Relaxed surfaces of SrMo2O7 (P-1)

Miller indices refer to the conventional cell with roughly a = 5.3 Å, b = 5.5 Å, c = 38.4 Å, alpha = 90.5°, beta = 87.9°, gamma = 92.8°. A slab's termination, or an adsorbate's site, needn't be the most stable one. Unless it was free, the lattice is the bulk crystal's, which may come from another functional.

A (001) slab (16 Mo, 56 O and 8 Sr atoms), relaxed in r2SCAN with the first 67 atoms held:
80
Lattice="5.3647 0 0 -0.1211 5.4629 0 0 0 53.681" pbc="T T F"
O 3.476 3.008 9.531
O 0.916 1.618 9.616
Sr 4.867 5.039 10.512
Mo 2.222 2.32 10.574
O 2.994 1.021 11.51
O 1.496 3.642 11.516
O 4.16 3.597 12.539
O 0.325 1.045 12.55
Mo 4.924 2.324 13.514
Sr 2.184 5.058 13.533
O 3.662 1.572 14.505
O 0.818 3.082 14.504
O 0.878 0.351 15.549
O 3.606 4.302 15.547
Sr 2.241 2.327 16.523
Mo 4.863 5.058 16.541
O 4.217 0.875 17.502
O 0.266 3.776 17.502
O 1.534 0.876 18.54
O 2.948 3.777 18.54
Sr 4.924 2.326 19.52
Mo 2.18 5.058 19.502
O 3.559 0.35 20.495
O 0.922 4.301 20.494
O 0.982 1.571 21.538
O 3.503 3.08 21.537
Mo 2.241 2.328 22.528
Sr 4.86 5.057 22.509
O 3.004 1.056 23.503
O 1.475 3.607 23.492
O 0.305 1.01 24.527
O 4.171 3.631 24.532
Mo 4.943 2.332 25.468
Sr 2.177 5.076 25.53
O 0.884 3.034 26.426
O 3.689 1.644 26.512
O 3.51 4.493 27.591
O 0.868 0.272 27.654
Sr 2.276 2.243 28.512
Mo 4.878 4.919 28.636
O 0.223 3.443 29.168
O 4.703 0.71 29.949
O 2.996 3.944 30.158
O 1.401 2.095 31.321
Mo 2.199 3.646 31.695
O 0.885 4.799 31.668
Mo 4.965 0.968 31.992
O 4.092 2.463 32.009
O 3.583 5.284 32.288
O 0.381 1.008 33.635
O 2.287 3.45 33.657
O 4.306 4.675 35.087
O 3.963 1.993 35.271
Mo 3.068 3.478 35.308
Mo 0.449 0.828 35.599
O 1.62 5.145 35.628
O 1.283 2.341 35.821
O 5.087 0.611 37.26
O 3.039 3.636 37.271
O 1.478 1.906 38.711
Mo 2.311 3.419 38.933
O 1.02 4.565 38.904
Mo 5.058 0.769 39.223
O 4.163 2.253 39.261
O 3.699 5.035 39.445
O 0.474 0.797 40.875
O 2.379 3.239 40.897
O 1.477 0.78 6.6
O 2.992 3.83 6.579
Sr 4.91 2.299 7.576
Mo 2.175 5.028 7.563
O 3.58 0.38 8.512
O 0.876 4.219 8.503
Mo 2.966 3.347 42.538
O 4.09 4.703 42.569
O 4.15 2.071 42.665
Mo 0.458 0.657 43.05
O 1.524 4.785 43.069
O 1.559 2.11 43.245
O 5.191 0.574 44.599

A (001) slab (16 Mo, 56 O and 8 Sr atoms), relaxed in r2SCAN with the first 25 atoms held:
80
Lattice="5.3647 0 0 -0.1211 5.4629 0 0 0 53.681" pbc="T T F"
O 5.191 0.574 6.58
O 1.559 2.11 7.935
Mo 0.458 0.657 8.129
O 1.524 4.785 8.11
O 4.15 2.071 8.514
Mo 2.966 3.347 8.642
O 4.09 4.703 8.611
O 0.474 0.797 10.305
O 2.379 3.239 10.283
O 3.699 5.035 11.735
O 4.163 2.253 11.919
Mo 5.058 0.769 11.956
Mo 2.311 3.419 12.246
O 1.02 4.565 12.276
O 1.478 1.906 12.469
O 5.087 0.611 13.919
O 3.039 3.636 13.908
O 1.283 2.341 15.359
Mo 0.449 0.828 15.581
O 1.62 5.145 15.551
O 3.963 1.993 15.908
Mo 3.068 3.478 15.871
O 4.306 4.675 16.092
O 0.381 1.008 17.544
O 2.287 3.45 17.522
O 3.583 5.281 18.891
Mo 4.964 0.966 19.187
O 4.084 2.456 19.172
Mo 2.197 3.646 19.485
O 0.879 4.796 19.511
O 1.398 2.096 19.86
O 2.995 3.945 21.021
O 4.702 0.71 21.232
O 0.224 3.449 22.014
Mo 4.879 4.924 22.548
Sr 2.276 2.248 22.67
O 0.868 0.278 23.53
O 3.51 4.496 23.59
O 3.69 1.647 24.669
O 0.885 3.039 24.756
Mo 4.944 2.336 25.712
Sr 2.178 5.079 25.652
O 4.171 3.633 26.649
O 0.305 1.014 26.654
O 3.005 1.06 27.678
O 1.476 3.61 27.689
Mo 2.241 2.332 28.654
Sr 4.86 5.061 28.672
O 0.982 1.574 29.644
O 3.503 3.085 29.645
O 3.56 0.355 30.686
O 0.921 4.305 30.687
Sr 4.924 2.33 31.662
Mo 2.18 5.062 31.679
O 1.535 0.879 32.641
O 2.947 3.781 32.641
O 4.218 0.88 33.68
O 0.264 3.78 33.68
Mo 4.863 5.062 34.643
Sr 2.241 2.33 34.658
O 0.879 0.353 35.634
O 3.602 4.308 35.634
O 3.662 1.577 36.675
O 0.82 3.084 36.675
Mo 4.923 2.331 37.666
Sr 2.18 5.062 37.653
O 0.322 1.046 38.626
O 4.16 3.616 38.625
O 3.01 1.068 39.674
O 1.471 3.592 39.674
Sr 4.862 5.062 40.647
Mo 2.241 2.33 40.652
O 0.986 1.537 41.629
O 3.497 3.123 41.628
O 3.579 0.453 42.636
O 0.903 4.208 42.631
Sr 4.926 2.332 43.589
Mo 2.18 5.06 43.567
O 1.461 0.774 44.556
O 3.015 3.877 44.551

A (001) slab with H2O added as an adsorbate (2 H, 16 Mo, 57 O and 8 Sr atoms), relaxed in r2SCAN with the first 25 atoms held:
83
Lattice="5.3647 0 0 -0.1211 5.4629 0 0 0 53.681" pbc="T T F"
O 5.191 0.574 6.58
O 1.559 2.11 7.935
Mo 0.458 0.657 8.129
O 1.524 4.785 8.11
O 4.15 2.071 8.514
Mo 2.966 3.347 8.642
O 4.09 4.703 8.611
O 0.474 0.797 10.305
O 2.379 3.239 10.283
O 3.699 5.035 11.735
O 4.163 2.253 11.919
Mo 5.058 0.769 11.956
Mo 2.311 3.419 12.246
O 1.02 4.565 12.276
O 1.478 1.906 12.469
O 5.087 0.611 13.919
O 3.039 3.636 13.908
O 1.283 2.341 15.359
Mo 0.449 0.828 15.581
O 1.62 5.145 15.551
O 3.963 1.993 15.908
Mo 3.068 3.478 15.871
O 4.306 4.675 16.092
O 0.381 1.008 17.544
O 2.287 3.45 17.522
O 3.582 5.282 18.89
Mo 4.963 0.966 19.187
O 4.084 2.456 19.172
Mo 2.197 3.647 19.485
O 0.879 4.796 19.512
O 1.399 2.096 19.86
O 2.998 3.945 21.019
O 4.702 0.711 21.231
O 0.229 3.449 22.013
Mo 4.883 4.924 22.546
Sr 2.281 2.247 22.669
O 0.871 0.278 23.528
O 3.514 4.495 23.588
O 3.692 1.647 24.668
O 0.888 3.039 24.754
Sr 2.18 5.08 25.649
Mo 4.947 2.336 25.711
O 4.174 3.635 26.647
O 0.309 1.016 26.654
O 3.009 1.06 27.675
O 1.479 3.61 27.687
Mo 2.245 2.332 28.651
Sr 4.864 5.061 28.669
O 0.986 1.573 29.641
O 3.507 3.084 29.642
O 3.563 0.354 30.683
O 0.925 4.304 30.684
Sr 4.928 2.328 31.659
Mo 2.184 5.06 31.676
O 1.539 0.878 32.639
O 2.952 3.78 32.638
O 4.223 0.879 33.676
O 0.269 3.779 33.676
Mo 4.868 5.06 34.638
Sr 2.246 2.329 34.655
O 0.885 0.351 35.63
O 3.608 4.307 35.63
O 3.669 1.575 36.671
O 0.825 3.082 36.673
Sr 2.186 5.061 37.648
Mo 4.929 2.329 37.664
O 0.33 1.045 38.622
O 4.165 3.614 38.622
O 3.021 1.071 39.66
O 1.475 3.595 39.673
Mo 2.248 2.328 40.645
Sr 4.869 5.061 40.638
O 0.992 1.545 41.626
O 3.487 3.132 41.63
O 3.557 0.456 42.577
O 0.887 4.245 42.665
Sr 4.918 2.321 43.616
Mo 2.186 5.092 43.555
O 1.512 0.83 44.576
O 3.028 3.93 44.56
H 3.005 1.348 45.692
O 3.974 1.347 45.805
H 4.194 0.451 46.084

A (001) slab with H2O added as an adsorbate (2 H, 16 Mo, 57 O and 8 Sr atoms), relaxed in r2SCAN with the first 25 atoms held:
83
Lattice="5.3647 0 0 -0.1211 5.4629 0 0 0 53.681" pbc="T T F"
O 5.191 0.574 6.58
O 1.559 2.11 7.935
Mo 0.458 0.657 8.129
O 1.524 4.785 8.11
O 4.15 2.071 8.514
Mo 2.966 3.347 8.642
O 4.09 4.703 8.611
O 0.474 0.797 10.305
O 2.379 3.239 10.283
O 3.699 5.035 11.735
O 4.163 2.253 11.919
Mo 5.058 0.769 11.956
Mo 2.311 3.419 12.246
O 1.02 4.565 12.276
O 1.478 1.906 12.469
O 5.087 0.611 13.919
O 3.039 3.636 13.908
O 1.283 2.341 15.359
Mo 0.449 0.828 15.581
O 1.62 5.145 15.551
O 3.963 1.993 15.908
Mo 3.068 3.478 15.871
O 4.306 4.675 16.092
O 0.381 1.008 17.544
O 2.287 3.45 17.522
O 3.582 5.283 18.889
Mo 4.964 0.967 19.186
O 4.085 2.457 19.172
Mo 2.197 3.647 19.485
O 0.879 4.796 19.511
O 1.4 2.097 19.861
O 2.996 3.947 21.02
O 4.703 0.71 21.23
O 0.226 3.449 22.015
Mo 4.881 4.925 22.547
Sr 2.28 2.248 22.667
O 0.87 0.28 23.528
O 3.512 4.498 23.589
O 3.692 1.651 24.671
O 0.886 3.044 24.756
Mo 4.947 2.34 25.714
Sr 2.182 5.083 25.653
O 0.31 1.018 26.655
O 4.175 3.637 26.651
O 3.01 1.063 27.678
O 1.481 3.614 27.69
Mo 2.248 2.336 28.654
Sr 4.867 5.065 28.673
O 0.989 1.578 29.644
O 3.51 3.088 29.645
O 3.568 0.358 30.687
O 0.93 4.31 30.689
Sr 4.933 2.333 31.662
Mo 2.189 5.065 31.68
O 1.544 0.883 32.643
O 2.958 3.785 32.642
O 4.228 0.883 33.679
O 0.276 3.784 33.679
Mo 4.874 5.065 34.641
Sr 2.252 2.334 34.66
O 0.891 0.355 35.633
O 3.616 4.31 35.633
O 3.679 1.58 36.678
O 0.833 3.085 36.682
Sr 2.194 5.066 37.646
Mo 4.936 2.335 37.675
O 0.337 1.059 38.645
O 4.172 3.618 38.636
O 3.009 1.04 39.646
O 1.491 3.64 39.667
Mo 2.246 2.33 40.6
Sr 4.893 5.062 40.678
O 0.946 1.655 41.6
O 3.504 3.086 41.584
O 3.423 0.357 42.533
O 0.826 4.484 43.014
Sr 4.838 2.279 43.6
Mo 2.29 5.133 43.809
O 2.995 3.714 44.518
O 1.218 0.924 44.779
O 3.607 0.78 45.186
H 1.835 1.326 45.414
H 4.228 0.204 45.641

A (001) slab with H2O added as an adsorbate (2 H, 16 Mo, 57 O and 8 Sr atoms), relaxed in r2SCAN with the first 24 atoms held:
83
Lattice="5.3647 0 0 -0.1211 5.4629 0 0 0 53.681" pbc="T T F"
O 1.477 0.78 6.601
O 2.992 3.83 6.58
Sr 4.91 2.299 7.578
Mo 2.175 5.028 7.565
O 3.58 0.38 8.514
O 0.876 4.219 8.505
O 3.476 3.008 9.532
O 0.916 1.618 9.618
Sr 4.867 5.039 10.513
Mo 2.222 2.32 10.576
O 2.994 1.021 11.511
O 1.496 3.642 11.517
O 4.16 3.597 12.54
O 0.325 1.045 12.552
Mo 4.924 2.324 13.516
Sr 2.184 5.058 13.534
O 3.662 1.572 14.507
O 0.818 3.082 14.506
O 3.606 4.302 15.549
O 0.878 0.351 15.55
Sr 2.241 2.327 16.524
Mo 4.863 5.058 16.542
O 4.217 0.875 17.504
O 0.266 3.776 17.504
O 1.534 0.875 18.541
O 2.948 3.777 18.541
Sr 4.924 2.326 19.521
Mo 2.18 5.057 19.503
O 3.56 0.35 20.496
O 0.922 4.301 20.495
O 0.983 1.57 21.539
O 3.502 3.08 21.539
Mo 2.241 2.327 22.531
Sr 4.86 5.057 22.509
O 3.006 1.056 23.506
O 1.474 3.605 23.496
O 0.309 1.01 24.522
O 4.169 3.633 24.528
Mo 4.941 2.331 25.46
Sr 2.177 5.072 25.539
O 0.876 3.036 26.424
O 3.683 1.643 26.497
O 3.49 4.499 27.624
O 0.856 0.275 27.663
Sr 2.265 2.228 28.487
Mo 4.877 4.911 28.654
O 0.224 3.43 29.18
O 4.686 0.646 29.994
O 2.968 3.851 30.187
O 1.335 2.049 31.405
Mo 2.182 3.583 31.722
O 0.889 4.763 31.722
Mo 4.948 0.894 32.093
O 4.016 2.358 32.082
O 3.588 5.161 32.333
O 0.304 0.94 33.736
O 2.222 3.387 33.729
O 3.845 5.036 35.227
O 4.178 2.359 35.37
Mo 2.927 3.555 35.367
Mo 0.304 0.78 35.778
O 1.169 4.81 35.785
O 1.502 2.045 35.923
O 4.974 0.773 37.423
O 2.932 3.692 37.403
O 1.079 2.369 38.935
Mo 2.241 3.671 39.038
O 1.21 5.07 39.046
Mo 4.977 0.901 39.502
O 3.756 2.137 39.494
O 3.888 4.9 39.612
O 0.268 1.011 41.149
O 2.175 3.539 41.099
O 3.941 4.949 42.642
Mo 2.811 3.61 42.736
O 3.929 2.273 42.798
Mo 0.247 0.893 43.268
O 1.314 5.047 43.279
O 1.293 2.33 43.441
O 4.864 0.752 44.809
O 3.197 3.822 44.987
H 3.732 4.633 45.113
H 3.735 3.079 45.295

A (001) slab with NH3 added as an adsorbate (3 H, 16 Mo, 1 N, 56 O and 8 Sr atoms), relaxed in r2SCAN with the first 25 atoms held:
84
Lattice="5.3647 0 0 -0.1211 5.4629 0 0 0 53.681" pbc="T T F"
O 5.191 0.574 6.58
O 1.559 2.11 7.935
Mo 0.458 0.657 8.129
O 1.524 4.785 8.11
O 4.15 2.071 8.514
Mo 2.966 3.347 8.642
O 4.09 4.703 8.611
O 0.474 0.797 10.305
O 2.379 3.239 10.283
O 3.699 5.035 11.735
O 4.163 2.253 11.919
Mo 5.058 0.769 11.956
Mo 2.311 3.419 12.246
O 1.02 4.565 12.276
O 1.478 1.906 12.469
O 5.087 0.611 13.919
O 3.039 3.636 13.908
O 1.283 2.341 15.359
Mo 0.449 0.828 15.581
O 1.62 5.145 15.551
O 3.963 1.993 15.908
Mo 3.068 3.478 15.871
O 4.306 4.675 16.092
O 0.381 1.008 17.544
O 2.287 3.45 17.522
O 3.584 5.281 18.894
Mo 4.965 0.967 19.188
O 4.084 2.457 19.173
Mo 2.198 3.647 19.487
O 0.881 4.797 19.512
O 1.398 2.097 19.862
O 2.996 3.945 21.022
O 4.705 0.712 21.232
O 0.226 3.453 22.021
Mo 4.883 4.93 22.553
Sr 2.279 2.256 22.676
O 0.871 0.286 23.533
O 3.511 4.507 23.593
O 3.691 1.66 24.678
O 0.886 3.051 24.762
Mo 4.947 2.348 25.721
Sr 2.181 5.091 25.657
O 0.31 1.026 26.662
O 4.175 3.647 26.657
O 3.009 1.071 27.685
O 1.48 3.622 27.695
Mo 2.246 2.344 28.66
Sr 4.865 5.073 28.679
O 0.986 1.587 29.65
O 3.507 3.097 29.651
O 3.564 0.368 30.693
O 0.926 4.32 30.695
Sr 4.927 2.344 31.669
Mo 2.184 5.076 31.687
O 1.54 0.895 32.648
O 2.951 3.796 32.649
O 4.223 0.895 33.688
O 0.268 3.795 33.688
Sr 2.246 2.344 34.666
Mo 4.867 5.076 34.651
O 0.884 0.366 35.642
O 3.606 4.323 35.642
O 3.669 1.59 36.685
O 0.824 3.097 36.684
Mo 4.929 2.343 37.676
Sr 2.186 5.075 37.661
O 0.328 1.057 38.634
O 4.163 3.628 38.634
O 3.021 1.078 39.685
O 1.471 3.599 39.676
Mo 2.247 2.343 40.659
Sr 4.869 5.074 40.653
O 1.01 1.535 41.645
O 3.502 3.13 41.637
O 0.931 4.212 42.601
O 3.607 0.43 42.686
Sr 4.948 2.343 43.615
Mo 2.191 5.032 43.576
O 1.469 0.712 44.601
O 2.982 3.83 44.588
H 1.401 3.347 45.931
N 0.428 3.082 46.068
H -0.044 3.84 46.546
H 0.434 2.276 46.681

A (001) slab with NH3 added as an adsorbate (3 H, 16 Mo, 1 N, 56 O and 8 Sr atoms), relaxed in r2SCAN with the first 25 atoms held:
84
Lattice="5.3647 0 0 -0.1211 5.4629 0 0 0 53.681" pbc="T T F"
O 5.191 0.574 6.58
O 1.559 2.11 7.935
Mo 0.458 0.657 8.129
O 1.524 4.785 8.11
O 4.15 2.071 8.514
Mo 2.966 3.347 8.642
O 4.09 4.703 8.611
O 0.474 0.797 10.305
O 2.379 3.239 10.283
O 3.699 5.035 11.735
O 4.163 2.253 11.919
Mo 5.058 0.769 11.956
Mo 2.311 3.419 12.246
O 1.02 4.565 12.276
O 1.478 1.906 12.469
O 5.087 0.611 13.919
O 3.039 3.636 13.908
O 1.283 2.341 15.359
Mo 0.449 0.828 15.581
O 1.62 5.145 15.551
O 3.963 1.993 15.908
Mo 3.068 3.478 15.871
O 4.306 4.675 16.092
O 0.381 1.008 17.544
O 2.287 3.45 17.522
O 3.583 5.281 18.892
Mo 4.964 0.966 19.186
O 4.083 2.455 19.172
Mo 2.197 3.647 19.485
O 0.88 4.797 19.511
O 1.398 2.097 19.86
O 2.997 3.944 21.02
O 4.702 0.71 21.232
O 0.229 3.448 22.013
Mo 4.883 4.923 22.546
Sr 2.283 2.245 22.667
O 0.872 0.277 23.527
O 3.515 4.494 23.588
O 3.698 1.645 24.666
O 0.894 3.037 24.752
Sr 2.187 5.077 25.649
Mo 4.953 2.333 25.709
O 4.183 3.632 26.647
O 0.316 1.012 26.651
O 3.019 1.059 27.673
O 1.49 3.61 27.688
Mo 2.257 2.331 28.65
Sr 4.876 5.059 28.669
O 0.998 1.572 29.64
O 3.52 3.082 29.641
O 3.577 0.351 30.683
O 0.939 4.302 30.684
Sr 4.942 2.326 31.658
Mo 2.199 5.057 31.676
O 1.554 0.875 32.639
O 2.968 3.778 32.637
O 4.239 0.877 33.676
O 0.288 3.777 33.673
Mo 4.887 5.058 34.636
Sr 2.265 2.326 34.656
O 0.904 0.348 35.627
O 3.629 4.303 35.628
O 3.69 1.573 36.678
O 0.842 3.077 36.675
Sr 2.208 5.055 37.64
Mo 4.952 2.321 37.672
O 0.358 1.04 38.631
O 4.189 3.598 38.644
O 3.05 1.028 39.647
O 1.519 3.621 39.645
Mo 2.284 2.324 40.588
Sr 4.872 5.052 40.682
O 1.017 1.56 41.554
O 3.567 3.014 41.598
O 1.074 4.284 42.59
O 3.614 0.238 42.952
Sr 5.074 2.342 43.539
Mo 2.113 4.981 43.848
O 1.485 0.915 44.565
O 3.597 3.935 44.729
N 1.126 3.797 45.328
H 3.229 3.615 45.557
H 1.501 3.01 45.843
H 0.489 4.31 45.922

A (001) slab with NH3 added as an adsorbate (3 H, 16 Mo, 1 N, 56 O and 8 Sr atoms), relaxed in r2SCAN with the first 24 atoms held:
84
Lattice="5.3647 0 0 -0.1211 5.4629 0 0 0 53.681" pbc="T T F"
O 1.477 0.78 6.601
O 2.992 3.83 6.58
Sr 4.91 2.299 7.578
Mo 2.175 5.028 7.565
O 3.58 0.38 8.514
O 0.876 4.219 8.505
O 3.476 3.008 9.532
O 0.916 1.618 9.618
Sr 4.867 5.039 10.513
Mo 2.222 2.32 10.576
O 2.994 1.021 11.511
O 1.496 3.642 11.517
O 4.16 3.597 12.54
O 0.325 1.045 12.552
Mo 4.924 2.324 13.516
Sr 2.184 5.058 13.534
O 3.662 1.572 14.507
O 0.818 3.082 14.506
O 3.606 4.302 15.549
O 0.878 0.351 15.55
Sr 2.241 2.327 16.524
Mo 4.863 5.058 16.542
O 4.217 0.875 17.504
O 0.266 3.776 17.504
O 1.534 0.875 18.541
O 2.948 3.777 18.541
Sr 4.923 2.326 19.521
Mo 2.18 5.058 19.503
O 3.559 0.352 20.496
O 0.921 4.302 20.495
O 0.982 1.572 21.54
O 3.501 3.082 21.539
Mo 2.24 2.33 22.531
Sr 4.859 5.059 22.509
O 3.005 1.058 23.507
O 1.473 3.607 23.496
O 0.307 1.013 24.524
O 4.167 3.635 24.529
Mo 4.939 2.334 25.462
Sr 2.174 5.075 25.538
O 0.873 3.04 26.425
O 3.679 1.647 26.499
O 3.489 4.502 27.622
O 0.853 0.28 27.663
Sr 2.263 2.234 28.489
Mo 4.874 4.917 28.654
O 0.225 3.439 29.18
O 4.683 0.661 29.989
O 2.975 3.861 30.185
O 1.339 2.06 31.395
Mo 2.182 3.595 31.719
O 0.89 4.775 31.709
Mo 4.949 0.906 32.083
O 4.021 2.372 32.083
O 3.589 5.176 32.327
O 0.314 0.947 33.726
O 2.218 3.409 33.721
O 3.84 5.064 35.216
O 4.196 2.39 35.339
Mo 2.937 3.575 35.357
Mo 0.312 0.799 35.76
O 1.166 4.821 35.787
O 1.518 2.053 35.907
O 4.964 0.813 37.403
O 2.949 3.692 37.386
O 1.066 2.405 38.915
Mo 2.234 3.701 39.016
O 1.22 5.108 38.984
Mo 4.975 0.921 39.47
O 3.746 2.148 39.499
O 3.901 4.912 39.579
O 0.296 1.006 41.113
O 2.152 3.618 41.064
O 3.965 4.996 42.645
O 3.984 2.322 42.702
Mo 2.851 3.641 42.688
Mo 0.272 0.923 43.225
O 1.324 5.068 43.292
O 1.339 2.352 43.359
O 4.899 0.878 44.779
N 3.127 3.728 44.968
H 3.651 4.572 45.198
H 3.645 2.905 45.266
H 2.232 3.747 45.439

A (001) slab (16 Mo, 56 O and 8 Sr atoms), relaxed in r2SCAN with the first 24 atoms held:
80
Lattice="5.3647 0 0 -0.1211 5.4629 0 0 0 53.681" pbc="T T F"
O 1.477 0.78 6.601
O 2.992 3.83 6.58
Sr 4.91 2.299 7.578
Mo 2.175 5.028 7.565
O 3.58 0.38 8.514
O 0.876 4.219 8.505
O 3.476 3.008 9.532
O 0.916 1.618 9.618
Sr 4.867 5.039 10.513
Mo 2.222 2.32 10.576
O 2.994 1.021 11.511
O 1.496 3.642 11.517
O 4.16 3.597 12.54
O 0.325 1.045 12.552
Mo 4.924 2.324 13.516
Sr 2.184 5.058 13.534
O 3.662 1.572 14.507
O 0.818 3.082 14.506
O 3.606 4.302 15.549
O 0.878 0.351 15.55
Sr 2.241 2.327 16.524
Mo 4.863 5.058 16.542
O 4.217 0.875 17.504
O 0.266 3.776 17.504
O 1.535 0.876 18.54
O 2.949 3.778 18.54
Sr 4.924 2.327 19.521
Mo 2.181 5.058 19.502
O 3.561 0.351 20.494
O 0.923 4.302 20.494
O 0.984 1.571 21.539
O 3.502 3.081 21.538
Mo 2.242 2.328 22.531
Sr 4.863 5.058 22.507
O 3.01 1.057 23.505
O 1.475 3.605 23.496
O 0.313 1.014 24.519
O 4.171 3.635 24.524
Mo 4.943 2.334 25.455
Sr 2.179 5.073 25.539
O 0.876 3.039 26.423
O 3.684 1.646 26.491
O 3.492 4.501 27.624
O 0.861 0.277 27.666
Sr 2.265 2.229 28.474
Mo 4.88 4.913 28.656
O 0.222 3.431 29.187
O 4.683 0.635 29.999
O 2.947 3.845 30.184
O 1.318 2.052 31.431
Mo 2.177 3.582 31.723
O 0.889 4.767 31.748
Mo 4.938 0.888 32.124
O 3.996 2.349 32.087
O 3.582 5.143 32.342
O 2.219 3.381 33.749
O 0.257 0.941 33.771
O 3.837 4.991 35.3
O 4.096 2.304 35.447
Mo 2.871 3.531 35.392
O 1.169 4.825 35.817
Mo 0.258 0.769 35.853
O 1.425 2.075 35.956
O 5.007 0.744 37.509
O 2.866 3.667 37.471
O 1.174 2.256 39.126
Mo 2.288 3.622 39.123
O 1.178 4.965 39.204
O 3.833 2.152 39.58
Mo 5.01 0.865 39.662
O 3.858 4.889 39.682
O 0.152 0.923 41.333
O 2.257 3.523 41.258
Mo 2.656 3.536 42.933
O 3.843 2.258 43.137
O 3.766 4.922 43.142
O 1.172 4.969 43.512
Mo 0.108 0.831 43.6
O 1.224 2.298 43.581
O 5.006 0.818 45.203
